Relaxed structures from a DFT study of CO on N's site in free-standing monolayer h-BN

They can include metastable forms and reference structures, such as a clean host or a free molecule. Learned potentials proposed many of the starting structures, and made any amorphous part.

A slab (B81CN80O, charge +2, net moment 1 μB), relaxed in r2SCAN+rVV10:
163
Lattice="22.4948 0 0 -11.2474 19.4811 0 0 0 16" pbc="T T F"
C 20.569 1.81 6.886
N 19.712 1.295 7.757
B -0.92 2.349 7.885
B 18.578 2.153 8.225
N 18.741 3.575 8.326
B 8.67 19.408 8.323
O 0.118 1.48 8.397
N -1.174 3.62 8.416
B -2.491 4.313 8.409
N 9.987 18.815 8.427
B -11.229 19.454 8.454
N 17.425 1.428 8.577
B 17.483 4.321 8.556
N -2.489 5.735 8.6
N 17.5 5.754 8.634
B 18.747 6.478 8.646
B 9.992 17.326 8.619
N 7.466 18.747 8.635
N -10 18.789 8.613
B 1.37 2.211 8.724
B 16.19 2.167 8.74
N 16.238 3.603 8.689
B 0.044 4.366 8.722
B 16.244 6.487 8.734
N -3.744 7.915 8.73
N -8.754 16.609 8.747
N 8.748 16.616 8.733
N 11.24 16.622 8.672
B -9.996 17.316 8.672
B 6.195 19.465 8.68
B 2.526 0.001 8.756
N 2.53 1.447 8.836
N 1.279 3.613 8.806
B 14.985 4.333 8.807
N 0.015 5.773 8.844
N 14.997 5.77 8.799
B -1.246 6.485 8.754
N -1.248 7.917 8.829
N 16.249 7.927 8.765
B -2.499 8.647 8.798
B 17.498 8.649 8.762
B 14.997 8.656 8.815
N -4.997 10.09 8.801
N 14.998 10.099 8.819
B -6.247 10.817 8.813
B -3.75 10.814 8.839
B 13.749 10.825 8.841
N -6.25 12.263 8.826
N 13.746 12.271 8.823
B -7.499 12.988 8.818
B 12.497 12.992 8.823
N -7.503 14.436 8.811
N 9.998 14.445 8.815
N 12.492 14.444 8.78
B -6.249 15.149 8.849
B -8.749 15.154 8.777
B 8.749 15.156 8.826
B 11.244 15.159 8.757
B -7.494 17.315 8.812
B 7.479 17.297 8.774
N -7.498 18.766 8.839
B 5.011 0.002 8.947
B 14.97 -0.002 8.93
N 14.972 1.441 8.899
N 13.744 3.61 8.92
B 13.746 6.498 8.873
N 13.749 7.938 8.862
B 0.002 8.651 8.929
B 12.5 8.662 8.906
N -2.499 10.086 8.851
N 12.499 10.106 8.882
B -1.25 10.814 8.919
B 11.249 10.829 8.906
N -3.75 12.257 8.873
N 8.752 12.276 8.943
N 11.248 12.275 8.866
B -4.999 12.983 8.857
B -2.501 12.979 8.926
B 10 12.993 8.877
N -5.002 14.428 8.879
N 7.502 14.442 8.916
B -3.752 15.148 8.933
B 6.245 15.146 8.947
N -6.252 16.598 8.865
N 6.242 16.594 8.901
B -4.997 17.315 8.937
B 4.984 17.305 8.931
N 4.979 18.754 8.863
B 7.501 0.001 9.04
B 12.485 -0.001 9.042
N 5.013 1.445 9.009
N 12.488 1.444 9.032
B 3.792 2.178 8.971
B 13.726 2.169 8.958
N 3.767 3.612 9.027
N 11.249 3.611 9.044
B 2.539 4.349 8.966
B 12.494 4.334 8.976
N 2.512 5.775 9.02
N 12.5 5.776 8.95
B 1.267 6.504 8.962
B 11.25 6.501 8.995
N 1.255 7.934 8.99
N 11.252 7.943 8.969
B 2.508 8.662 9.047
B 10.004 8.666 8.999
N -0.001 10.089 8.958
N 2.502 10.1 9.049
N 7.505 10.11 9.041
N 10.002 10.11 8.966
B 1.249 10.816 9.013
B 6.255 10.829 9.05
B 8.753 10.829 8.986
N -1.252 12.255 8.951
N 1.248 12.259 9.024
N 6.254 12.273 9.021
B -0.003 12.98 9
B 2.498 12.982 9.043
B 5 12.985 9.031
B 7.501 12.992 8.963
N -2.503 14.424 8.956
N -0.004 14.424 9.019
N 2.497 14.426 9.044
N 4.999 14.43 9.009
B -1.253 15.146 9.003
B 1.245 15.144 9.04
B 3.744 15.145 9.024
N -3.753 16.593 8.965
N -1.255 16.59 9.029
N 1.244 16.591 9.047
N 3.744 16.592 9.006
B -2.502 17.313 9.017
B 2.489 17.312 9.026
N -5 18.76 8.98
N -2.502 18.758 9.05
N 2.489 18.757 9.013
B 9.994 0 9.07
N 7.503 1.444 9.078
N 9.996 1.444 9.084
B 6.267 2.171 9.071
B 8.753 2.168 9.093
B 11.241 2.169 9.058
N 6.26 3.612 9.106
N 8.755 3.612 9.103
B 5.023 4.341 9.09
B 7.511 4.338 9.113
B 10.003 4.336 9.072
N 5.01 5.778 9.108
N 7.507 5.779 9.113
N 10.004 5.778 9.056
B 3.767 6.505 9.08
B 6.263 6.504 9.114
B 8.757 6.501 9.079
N 3.756 7.94 9.086
N 6.257 7.944 9.102
N 8.755 7.945 9.056
B 5.009 8.665 9.093
B 7.506 8.667 9.07
N 5.005 10.106 9.077
B 3.752 10.824 9.063
N 3.75 12.265 9.053
B -0.007 17.313 9.05
N -0.006 18.757 9.064

A slab (B81CN80O, charge +2, net moment 1 μB), relaxed in r2SCAN+rVV10:
163
Lattice="22.4948 0 0 -11.2474 19.4811 0 0 0 16" pbc="T T F"
C 20.529 1.669 7.029
B -1.183 2.229 8.292
N 19.946 1.411 8.366
B 18.675 2.192 8.616
O 0.04 1.441 8.698
N 17.481 1.444 8.736
N -1.23 3.61 8.668
N 18.744 3.607 8.674
B -2.497 4.333 8.706
N 10.004 18.778 8.741
B 8.73 19.422 8.656
B 11.262 19.446 8.739
N 2.502 1.442 8.846
B 1.31 2.189 8.787
B 16.222 2.172 8.807
N 1.251 3.6 8.794
N 16.243 3.61 8.808
B 0.008 4.347 8.78
B 17.483 4.338 8.77
N -2.496 5.762 8.806
N 17.495 5.772 8.822
B -3.751 6.494 8.835
B 10.002 17.304 8.828
N -10 18.773 8.812
N 4.998 18.76 8.847
N 7.495 18.753 8.771
B -8.731 19.477 8.845
B 6.232 19.476 8.775
B 5.006 0.002 8.907
B 7.501 0.002 8.939
B 9.998 -0.001 8.947
B 12.493 0.001 8.927
B 14.989 0.001 8.873
N 5.001 1.445 8.911
N 7.499 1.444 8.942
N 9.997 1.444 8.946
N 12.495 1.444 8.922
N 14.99 1.444 8.863
B 3.769 2.173 8.885
B 6.257 2.167 8.931
B 8.749 2.167 8.948
B 11.246 2.167 8.937
B 13.738 2.167 8.894
N 3.753 3.608 8.892
N 6.252 3.609 8.938
N 11.247 3.609 8.938
N 13.744 3.609 8.894
B 2.516 4.335 8.863
B 5.009 4.335 8.925
B 9.999 4.33 8.948
B 12.493 4.332 8.92
B 14.989 4.335 8.861
N 0.005 5.77 8.86
N 2.502 5.769 8.899
N 5.002 5.773 8.938
N 12.497 5.774 8.925
N 14.995 5.774 8.878
B -1.248 6.495 8.854
B 1.257 6.498 8.899
B 3.757 6.497 8.932
B 11.248 6.497 8.943
B 13.745 6.496 8.909
B 16.241 6.497 8.866
N -3.748 7.931 8.879
N -1.248 7.931 8.897
N 1.252 7.934 8.93
N 11.248 7.938 8.947
N 13.747 7.938 8.921
N 16.246 7.936 8.894
B -4.999 8.657 8.897
B -2.501 8.657 8.9
B 0.003 8.658 8.925
B 2.504 8.658 8.95
B 12.496 8.66 8.937
B 14.996 8.661 8.914
N -4.998 10.099 8.917
N -2.499 10.097 8.924
N 0.001 10.097 8.945
N 12.498 10.103 8.941
N 14.997 10.102 8.925
B -6.249 10.822 8.924
B -3.749 10.822 8.926
B -1.249 10.82 8.941
B 11.249 10.824 8.947
B 13.748 10.822 8.933
N -6.249 12.266 8.93
N -3.749 12.264 8.937
N 11.249 12.268 8.941
N 13.747 12.267 8.931
B -7.497 12.987 8.927
B -4.998 12.986 8.934
B -2.501 12.986 8.946
B 9.999 12.985 8.939
B 12.497 12.986 8.93
N -7.5 14.432 8.92
N -4.999 14.43 8.934
N -2.5 14.429 8.949
N 5 14.43 8.948
N 7.502 14.433 8.934
N 10 14.433 8.918
N 12.497 14.433 8.914
B -8.747 15.149 8.906
B 6.248 15.146 8.929
B 8.75 15.146 8.909
B 11.249 15.146 8.9
B -6.249 15.151 8.923
B -3.749 15.152 8.941
B 3.75 15.15 8.945
N -8.75 16.6 8.885
N -6.25 16.597 8.915
N -3.75 16.595 8.94
N 1.25 16.595 8.946
N 3.751 16.595 8.924
N 6.249 16.593 8.899
N 8.753 16.601 8.866
N 11.248 16.601 8.863
B -7.494 17.313 8.893
B -4.997 17.315 8.927
B -2.5 17.316 8.947
B 0 17.317 8.948
B 2.498 17.315 8.927
B 4.995 17.312 8.89
B 7.494 17.299 8.854
B 12.5 17.307 8.853
N -7.499 18.762 8.882
N -4.999 18.761 8.926
N -2.5 18.76 8.947
N 0 18.759 8.944
N 2.499 18.76 8.912
N 8.749 3.609 8.951
B 7.504 4.333 8.95
N 7.5 5.774 8.957
N 9.999 5.774 8.952
B 6.254 6.496 8.955
B 8.749 6.496 8.959
N 3.751 7.936 8.952
N 6.251 7.938 8.965
N 8.75 7.938 8.963
B 5.001 8.66 8.965
B 7.502 8.661 8.967
B 10 8.659 8.957
N 2.501 10.1 8.963
N 5.001 10.101 8.971
N 7.5 10.103 8.969
N 9.999 10.103 8.957
B 1.25 10.822 8.959
B 3.752 10.823 8.969
B 6.251 10.822 8.97
B 8.749 10.823 8.962
N -1.249 12.263 8.951
N 1.25 12.264 8.964
N 3.751 12.265 8.969
N 6.251 12.267 8.965
N 8.75 12.267 8.954
B 0.002 12.987 8.959
B 2.501 12.985 8.965
B 4.999 12.986 8.963
B 7.501 12.986 8.953
N 0 14.429 8.959
N 2.5 14.43 8.958
B -1.249 15.15 8.954
B 1.249 15.151 8.955
N -1.25 16.594 8.952

A slab (B81CN80O, charge +2, net moment 1 μB), relaxed in r2SCAN+rVV10:
163
Lattice="22.4948 0 0 -11.2474 19.4811 0 0 0 16" pbc="T T F"
C 19.823 1.62 7.06
N 20.043 1.43 8.457
B -1.205 2.224 8.727
B 18.645 2.216 8.702
B 8.731 19.392 8.733
N 17.489 1.44 8.774
O 0.009 1.451 8.788
B 1.328 2.204 8.844
N -1.231 3.599 8.831
N 18.745 3.612 8.777
B -2.501 4.351 8.81
N 5 18.758 8.836
N 7.495 18.751 8.792
N 10.002 18.77 8.817
B 11.261 19.423 8.814
B 6.226 19.463 8.784
B 5.011 0.001 8.896
B 7.504 0.001 8.917
B 9.997 0.001 8.924
B 12.491 0 8.913
N 2.498 1.443 8.86
N 5.001 1.445 8.898
N 7.5 1.444 8.919
N 9.998 1.444 8.927
N 12.496 1.443 8.92
N 14.992 1.443 8.886
B 3.777 2.175 8.886
B 6.261 2.17 8.912
B 8.752 2.167 8.926
B 11.243 2.167 8.928
B 13.732 2.168 8.912
B 16.212 2.172 8.858
N 1.253 3.604 8.868
N 3.755 3.609 8.896
N 6.253 3.609 8.918
N 8.75 3.608 8.93
N 11.248 3.608 8.934
N 13.745 3.608 8.922
N 16.245 3.608 8.882
B 2.53 4.345 8.893
B 5.018 4.338 8.912
B 7.507 4.334 8.927
B 9.999 4.332 8.935
B 12.49 4.333 8.933
B 14.98 4.338 8.912
B 0.026 4.357 8.873
B 17.468 4.352 8.861
N -2.495 5.762 8.86
N 0.007 5.77 8.898
N 2.506 5.771 8.91
N 5.005 5.773 8.921
N 7.502 5.773 8.931
N 10 5.773 8.937
N 12.497 5.773 8.937
N 14.995 5.773 8.924
N 17.494 5.774 8.893
B -3.756 6.503 8.884
B -1.243 6.505 8.891
B 1.266 6.506 8.911
B 3.765 6.501 8.921
B 6.259 6.498 8.929
B 8.753 6.496 8.936
B 11.246 6.496 8.939
B 13.739 6.499 8.934
B 16.234 6.504 8.916
N -3.748 7.93 8.906
N -1.247 7.93 8.91
N 1.255 7.934 8.921
N 3.754 7.936 8.928
N 6.253 7.937 8.933
N 8.751 7.937 8.938
N 11.249 7.937 8.94
N 13.747 7.937 8.937
N 16.245 7.936 8.925
B -2.499 8.662 8.912
B 0.006 8.662 8.92
B 2.509 8.662 8.927
B 5.007 8.66 8.932
B 7.504 8.658 8.937
B 9.999 8.658 8.94
B 12.495 8.659 8.939
B 14.991 8.661 8.933
B 17.492 8.662 8.92
N -4.999 10.098 8.926
N -2.498 10.096 8.921
N 0.002 10.096 8.926
N 2.503 10.099 8.931
N 5.002 10.1 8.934
N 7.501 10.1 8.938
N 10 10.1 8.94
N 12.498 10.1 8.939
N 14.996 10.1 8.933
B -6.25 10.822 8.93
B -3.75 10.823 8.924
B -1.248 10.823 8.925
B 1.254 10.822 8.929
B 3.754 10.821 8.933
B 6.253 10.819 8.936
B 8.751 10.817 8.939
B 11.248 10.818 8.939
B 13.746 10.82 8.935
N -6.249 12.264 8.928
N -3.749 12.263 8.926
N -1.249 12.262 8.927
N 1.252 12.263 8.929
N 3.752 12.263 8.931
N 6.251 12.263 8.934
N 8.75 12.263 8.937
N 11.249 12.264 8.937
N 13.747 12.265 8.932
B -4.999 12.985 8.926
B -2.499 12.986 8.926
B 0.001 12.985 8.927
B 2.501 12.983 8.928
B 5 12.979 8.93
B 7.5 12.977 8.933
B 9.999 12.976 8.935
B 12.498 12.978 8.932
B 14.997 12.983 8.928
N -7.5 14.431 8.921
N -5 14.43 8.922
N -2.5 14.429 8.924
N 0.001 14.428 8.925
N 2.501 14.428 8.922
N 5.001 14.427 8.921
N 7.501 14.427 8.925
N 9.999 14.428 8.928
N 12.497 14.429 8.924
B -6.247 15.147 8.917
B -3.748 15.15 8.922
B -1.249 15.15 8.924
B 1.249 15.148 8.92
B 3.748 15.144 8.915
B 6.247 15.135 8.914
B 8.749 15.132 8.918
B 11.25 15.133 8.919
B 13.749 15.142 8.916
N -8.752 16.599 8.899
N -6.252 16.597 8.909
N -3.751 16.595 8.919
N -1.25 16.594 8.922
N 1.252 16.594 8.915
N 3.752 16.593 8.898
N 6.249 16.59 8.888
N 8.751 16.594 8.892
N 11.248 16.595 8.9
B -7.492 17.31 8.896
B -4.995 17.315 8.912
B -2.498 17.316 8.921
B -0.001 17.315 8.919
B 2.495 17.312 8.901
B 4.992 17.303 8.873
B 7.49 17.284 8.866
B 10.001 17.281 8.88
B 12.502 17.296 8.884
N -10.003 18.773 8.851
N -7.501 18.763 8.884
N -5 18.761 8.909
N -2.5 18.76 8.922
N 0.001 18.76 8.92
N 2.501 18.76 8.896
B -8.726 19.476 8.862
B 3.735 19.479 8.87

A slab (B81CN80O, charge +2, net moment 1 μB), relaxed in r2SCAN+rVV10:
163
Lattice="22.4948 0 0 -11.2474 19.4811 0 0 0 16" pbc="T T F"
B 10.002 0 6.932
N 10.001 1.444 6.92
N 12.498 1.443 6.935
B 8.753 2.166 6.939
B 11.249 2.167 6.913
N 8.75 3.61 6.938
N 11.248 3.608 6.898
N 13.745 3.608 6.926
B 10 4.33 6.912
B 12.495 4.33 6.899
N 9.997 5.774 6.912
N 12.496 5.773 6.888
N 14.995 5.773 6.926
B 8.748 6.495 6.948
B 11.247 6.497 6.896
B 13.746 6.495 6.896
N 11.246 7.938 6.904
N 13.746 7.938 6.891
N 16.245 7.938 6.931
B 9.998 8.658 6.936
B 12.494 8.658 6.9
B 14.995 8.661 6.904
N -4.998 10.101 6.942
N 12.496 10.101 6.918
N 14.996 10.101 6.906
B 13.747 10.821 6.92
B 16.245 10.821 6.921
N -6.247 12.264 6.928
N 13.746 12.264 6.947
B -7.497 12.982 6.948
B -4.996 12.984 6.939
N -4.998 14.429 6.947
B -3.748 15.152 6.949
B -2.498 17.316 6.947
N -2.497 18.76 6.942
N 0.002 18.759 6.945
B 7.504 0.003 6.97
B 12.498 -0.001 6.961
N 7.505 1.445 6.973
N 14.993 1.444 7.025
B 6.266 2.169 7.038
B 13.745 2.165 6.957
N 6.253 3.612 7.047
N 16.241 3.61 7.039
B 7.503 4.335 6.987
B 14.991 4.333 6.957
N 7.499 5.775 6.988
N 17.491 5.776 7.041
B 6.253 6.497 7.042
B 16.24 6.497 6.959
N -3.751 7.94 7.029
N 6.249 7.939 7.035
N 8.747 7.938 6.957
B -5 8.66 6.963
B 7.498 8.662 6.998
N -2.498 10.099 7.017
N 7.497 10.102 7.011
N 9.996 10.102 6.96
B -3.748 10.823 6.967
B -1.248 10.821 7.034
B 6.249 10.823 7.042
B 8.745 10.822 7.001
B 11.246 10.823 6.954
N -3.748 12.264 6.951
N -1.248 12.264 6.999
N 1.25 12.265 7.04
N 8.746 12.265 7.04
N 11.246 12.265 6.996
B -2.499 12.985 6.966
B 0.001 12.988 7.009
B 2.501 12.987 7.047
B 9.997 12.982 7.049
B 12.495 12.981 6.995
N -7.496 14.424 6.981
N -2.498 14.43 6.954
N 0.001 14.43 6.99
N 2.501 14.431 7.039
B -6.248 15.146 6.975
B 13.752 15.135 7.045
B -1.247 15.151 6.964
B 1.25 15.151 7.008
N -6.249 16.594 7.007
N -3.749 16.595 6.954
N -1.248 16.595 6.952
N 1.252 16.595 6.996
B -4.995 17.314 6.986
B 0.002 17.318 6.962
B 2.502 17.317 7.03
N -4.997 18.761 7.005
N 2.502 18.76 7.012
B 5.012 0.002 7.085
B 14.996 0.003 7.063
N 5.017 1.446 7.11
B 16.232 2.168 7.087
B 5.01 4.338 7.133
B 17.48 4.339 7.113
N 5.002 5.776 7.115
B 18.736 6.505 7.089
N 3.75 7.938 7.127
B -2.502 8.658 7.067
B 2.5 8.657 7.139
B 4.999 8.66 7.072
N 0 10.098 7.085
N 2.499 10.1 7.093
N 4.998 10.102 7.06
B 1.249 10.821 7.073
B 3.749 10.824 7.071
N 3.749 12.266 7.061
N 6.248 12.266 7.061
B 4.997 12.988 7.071
B 7.497 12.987 7.075
N 5 14.433 7.093
N 7.498 14.43 7.13
N 9.996 14.426 7.121
N 12.496 14.425 7.055
B 11.246 15.138 7.139
B 3.75 15.154 7.073
B 6.25 15.152 7.141
N -8.741 16.578 7.114
N 3.752 16.597 7.083
B -7.494 17.305 7.087
N 17.479 1.446 7.223
B 3.795 2.176 7.243
N -2.51 5.786 7.225
B 3.755 6.502 7.171
N -1.251 7.934 7.163
N 1.248 7.932 7.197
B -0.001 8.66 7.152
B 8.744 15.143 7.176
N 6.252 16.599 7.198
B 4.997 17.317 7.151
B 12.51 17.272 7.246
N -7.497 18.759 7.152
N 5.001 18.762 7.161
B 17.487 0.003 7.272
N 3.758 3.614 7.252
N 18.727 3.619 7.294
N 2.504 5.779 7.283
B -1.257 6.5 7.273
B 1.251 6.496 7.299
N 8.744 16.588 7.286
N 11.246 16.585 7.257
B 7.497 17.315 7.3
B -8.722 19.467 7.325
N 2.547 1.447 7.392
B 18.695 2.179 7.385
B 2.517 4.349 7.367
B 19.958 4.366 7.385
N -0.006 5.766 7.406
B 9.99 17.292 7.37
N -9.977 18.717 7.393
N 7.501 18.768 7.406
B 19.975 -0.001 7.614
N 1.268 3.627 7.59
B -0.009 4.348 7.614
N 9.99 18.735 7.591
N 19.923 1.466 7.72
B 1.382 2.213 7.668
N -1.306 3.659 7.72
B 11.271 19.344 7.668
B 20.967 2.326 8.14
C 0.217 1.318 8.172
O -0.572 1.773 9.112

A slab (B81CN80O, net moment 1 μB), relaxed in r2SCAN+rVV10:
163
Lattice="22.4948 0 0 -11.2474 19.4811 0 0 0 16" pbc="T T F"
N 9.998 5.771 6.931
N 12.497 5.771 6.931
B 6.25 6.492 6.95
B 8.749 6.492 6.922
B 11.248 6.492 6.911
B 13.747 6.492 6.922
B 16.246 6.492 6.949
N -3.751 7.938 6.913
N -1.25 7.936 6.928
N 1.25 7.936 6.927
N 3.752 7.938 6.913
N 6.249 7.935 6.898
N 8.748 7.935 6.884
N 11.248 7.935 6.879
N 13.747 7.935 6.885
N 16.246 7.935 6.899
B -5 8.659 6.89
B -2.5 8.658 6.901
B 0 8.658 6.908
B 2.501 8.658 6.901
B 5.001 8.659 6.89
B 7.499 8.657 6.878
B 9.998 8.657 6.87
B 12.498 8.657 6.87
B 14.997 8.657 6.879
N -4.999 10.102 6.869
N -2.499 10.102 6.875
N 0 10.101 6.878
N 2.5 10.101 6.874
N 5 10.102 6.868
N 7.499 10.101 6.861
N 9.998 10.1 6.856
N 12.498 10.1 6.857
N 14.997 10.101 6.862
B -6.249 10.823 6.868
B -3.749 10.824 6.873
B -1.25 10.823 6.876
B 1.25 10.823 6.876
B 3.75 10.824 6.872
B 6.249 10.823 6.867
B 8.748 10.822 6.861
B 11.248 10.822 6.86
B 13.747 10.822 6.862
N -6.248 12.266 6.883
N -3.749 12.267 6.885
N -1.25 12.267 6.883
N 1.25 12.267 6.883
N 3.75 12.267 6.883
N 6.249 12.266 6.881
N 8.748 12.266 6.877
N 11.248 12.266 6.879
N 13.748 12.266 6.879
B -7.497 12.987 6.903
B -4.999 12.989 6.902
B -2.499 12.989 6.898
B 0 12.989 6.895
B 2.5 12.989 6.897
B 5 12.989 6.9
B 7.498 12.987 6.9
B 9.998 12.987 6.903
B 12.498 12.987 6.904
N -5 14.433 6.948
N -2.5 14.432 6.932
N 0 14.432 6.924
N 2.501 14.432 6.93
N 5.001 14.433 6.945
B -1.25 15.153 6.945
B 1.251 15.153 6.944
B 9.997 -0.001 7.023
B 12.499 -0.001 7.022
N 9.998 1.442 7.02
N 12.498 1.442 7.019
B 8.748 2.163 7.036
B 11.248 2.163 7.004
B 13.748 2.163 7.035
N 8.748 3.606 7.005
N 11.248 3.606 6.979
N 13.747 3.606 7.004
B 7.499 4.328 7.014
B 9.998 4.328 6.97
B 12.498 4.328 6.969
B 14.996 4.328 7.013
N -2.505 5.78 7.039
N 2.506 5.78 7.039
N 5.001 5.771 7.002
N 7.499 5.771 6.959
N 14.996 5.771 6.958
N 17.495 5.771 7.001
B -3.754 6.498 6.98
B -1.252 6.495 7.012
B 1.252 6.495 7.012
B 3.754 6.498 6.98
N -7.496 14.429 6.958
N 7.497 14.429 6.955
N 9.997 14.428 6.969
N 12.498 14.428 6.969
B -8.745 15.148 7.012
B 8.746 15.148 7.01
B 11.248 15.147 7.037
B -6.249 15.154 6.994
B -3.75 15.154 6.966
B 3.751 15.154 6.964
B 6.25 15.154 6.991
N -3.751 16.596 7.019
N -1.25 16.596 6.98
N 1.251 16.596 6.979
N 3.752 16.596 7.016
B -2.5 17.317 7.014
B 0 17.317 6.99
B 2.501 17.317 7.012
N -2.501 18.76 7.041
N 0 18.759 7.009
N 2.502 18.76 7.039
B 7.496 -0.001 7.09
B 15 -0.001 7.088
N 7.498 1.442 7.088
N 14.997 1.442 7.086
B 6.25 2.164 7.139
B 16.246 2.164 7.137
N 6.251 3.607 7.086
N 16.245 3.607 7.085
B 5.002 4.329 7.099
B 17.493 4.329 7.097
N 0 5.773 7.081
N -8.742 16.585 7.133
N -6.25 16.597 7.084
N 6.251 16.597 7.081
N 8.743 16.585 7.131
B -5 17.317 7.085
B 5.001 17.317 7.082
N -5.003 18.76 7.14
N 5.004 18.76 7.137
B 4.996 -0.001 7.246
B 17.5 -0.001 7.244
N 5.003 1.443 7.249
N 17.493 1.443 7.247
N 3.755 3.609 7.22
N 18.74 3.609 7.219
B 2.514 4.347 7.19
B 19.981 4.347 7.19
N 11.248 16.58 7.201
B -7.499 17.316 7.188
B 7.5 17.316 7.185
B 3.76 2.165 7.349
B 18.736 2.165 7.347
B 0 4.344 7.276
B 9.988 17.288 7.291
B 12.508 17.288 7.292
N -7.505 18.759 7.332
N 7.506 18.759 7.33
N -1.27 3.641 7.353
N 1.271 3.641 7.353
N 2.521 1.451 7.593
N 19.974 1.451 7.591
N -9.981 18.694 7.613
N 9.981 18.694 7.612
B -8.75 19.469 7.553
B 8.75 19.469 7.552
B 1.325 2.247 7.719
B 21.171 2.247 7.718
B 11.248 19.197 8.088
C 0 1.693 8.246
O 0 0.642 9.144

A slab (B81CN80O, charge +1), relaxed in r2SCAN+rVV10:
163
Lattice="22.4948 0 0 -11.2474 19.4811 0 0 0 16" pbc="T T F"
N 10.001 1.444 6.95
B 11.249 2.166 6.947
N 11.248 3.609 6.938
B 10 4.332 6.946
B 12.495 4.332 6.939
N 9.998 5.774 6.947
N 12.496 5.773 6.934
B 11.247 6.495 6.94
B 13.743 6.496 6.94
N 11.247 7.937 6.946
N 13.746 7.937 6.938
B 12.496 8.658 6.944
B 14.994 8.659 6.946
N 14.996 10.101 6.948
B 7.506 0.001 6.979
B 10.002 0.001 6.959
B 12.498 0.001 6.982
N 7.506 1.444 6.98
N 12.498 1.443 6.963
N 14.993 1.444 7.027
B 6.267 2.17 7.027
B 8.756 2.168 6.96
B 13.742 2.167 6.978
N 6.253 3.611 7.034
N 8.75 3.609 6.96
N 13.745 3.609 6.956
N 16.241 3.61 7.038
B 7.506 4.334 6.992
B 14.989 4.333 6.977
N 7.5 5.774 6.993
N 14.994 5.774 6.958
N 17.492 5.776 7.041
B 6.254 6.499 7.03
B 8.751 6.496 6.969
B 16.239 6.498 6.981
N -3.752 7.94 7.035
N 6.249 7.938 7.021
N 8.748 7.938 6.974
N 16.245 7.938 6.963
B 5.002 8.661 7.046
B 7.5 8.66 6.996
B 9.998 8.658 6.963
B 17.492 8.661 6.987
N -4.999 10.101 6.974
N -2.499 10.099 7.028
N 4.999 10.101 7.032
N 7.498 10.101 7.002
N 9.997 10.101 6.977
N 12.496 10.1 6.954
B -6.249 10.821 6.958
B -3.749 10.822 6.992
B -1.249 10.822 7.038
B 3.75 10.823 7.043
B 6.249 10.823 7.02
B 8.748 10.821 6.999
B 11.247 10.819 6.975
B 13.746 10.819 6.955
N -6.247 12.263 6.961
N -3.748 12.264 6.98
N -1.248 12.264 7.012
N 1.251 12.264 7.032
N 3.75 12.265 7.035
N 6.249 12.266 7.033
N 8.747 12.265 7.025
N 11.246 12.264 7.001
N 13.747 12.263 6.971
B -4.997 12.984 6.969
B -2.498 12.986 6.99
B 0.001 12.986 7.016
B 2.501 12.987 7.032
B 5 12.987 7.042
B 7.498 12.984 7.048
B 9.996 12.98 7.036
B 12.497 12.979 7.001
B 14.998 12.979 6.971
N -7.495 14.423 6.989
N -4.998 14.428 6.971
N -2.498 14.429 6.98
N 0.002 14.43 7.003
N 2.502 14.431 7.03
N 12.496 14.425 7.042
B -6.246 15.144 6.986
B -3.747 15.149 6.973
B 13.752 15.133 7.035
B -1.248 15.151 6.986
B 1.251 15.152 7.013
N -6.248 16.593 7.005
N -3.749 16.595 6.973
N -1.248 16.595 6.977
N 1.252 16.595 7.006
B -4.994 17.314 6.992
B -2.496 17.316 6.97
B 0.002 17.316 6.984
B 2.5 17.317 7.031
N -4.997 18.76 7.002
N -2.497 18.76 6.964
N 0.003 18.76 6.971
N 2.502 18.76 7.019
B 5.014 0.002 7.063
B 14.994 0.001 7.059
N 5.017 1.445 7.082
B 16.231 2.169 7.077
B 5.012 4.339 7.104
B 17.479 4.339 7.101
N 5.002 5.776 7.087
B 3.757 6.501 7.135
B 18.735 6.505 7.082
N -1.25 7.933 7.144
N 3.75 7.938 7.093
B -2.502 8.66 7.067
B 0 8.66 7.13
B 2.501 8.659 7.106
N 0.001 10.098 7.073
N 2.499 10.099 7.065
B 1.251 10.822 7.057
N 5.001 14.432 7.063
N 7.498 14.429 7.094
N 9.996 14.426 7.092
B 8.745 15.142 7.137
B 11.246 15.136 7.11
B 3.75 15.151 7.054
B 6.249 15.151 7.105
N -8.741 16.578 7.086
N 3.753 16.597 7.067
B -7.493 17.303 7.066
B 4.998 17.316 7.125
N -7.497 18.759 7.118
N 5.002 18.762 7.138
B 17.486 0.003 7.238
N 17.481 1.446 7.193
B 3.794 2.176 7.2
N 3.757 3.614 7.21
N -2.509 5.784 7.197
N 2.504 5.778 7.239
B -1.257 6.501 7.242
N 1.248 7.931 7.163
N 6.253 16.599 7.16
N 8.745 16.588 7.24
N 11.246 16.585 7.213
B 12.51 17.272 7.203
N 2.545 1.447 7.338
B 18.696 2.178 7.347
N 18.729 3.617 7.262
B 2.518 4.35 7.32
B 19.96 4.365 7.348
B 1.252 6.498 7.258
B 7.496 17.313 7.256
B 9.989 17.291 7.321
N -9.978 18.718 7.338
B -8.723 19.467 7.276
N -0.005 5.765 7.364
N 7.502 18.767 7.362
N 1.268 3.627 7.54
N 9.99 18.735 7.539
B 1.379 2.212 7.613
B -0.007 4.347 7.566
B 11.271 19.346 7.612
B 8.729 19.479 7.565
N 19.927 1.464 7.672
N -1.302 3.656 7.672
C 0.216 1.318 8.118
B 20.974 2.321 8.088
O -0.569 1.771 9.066
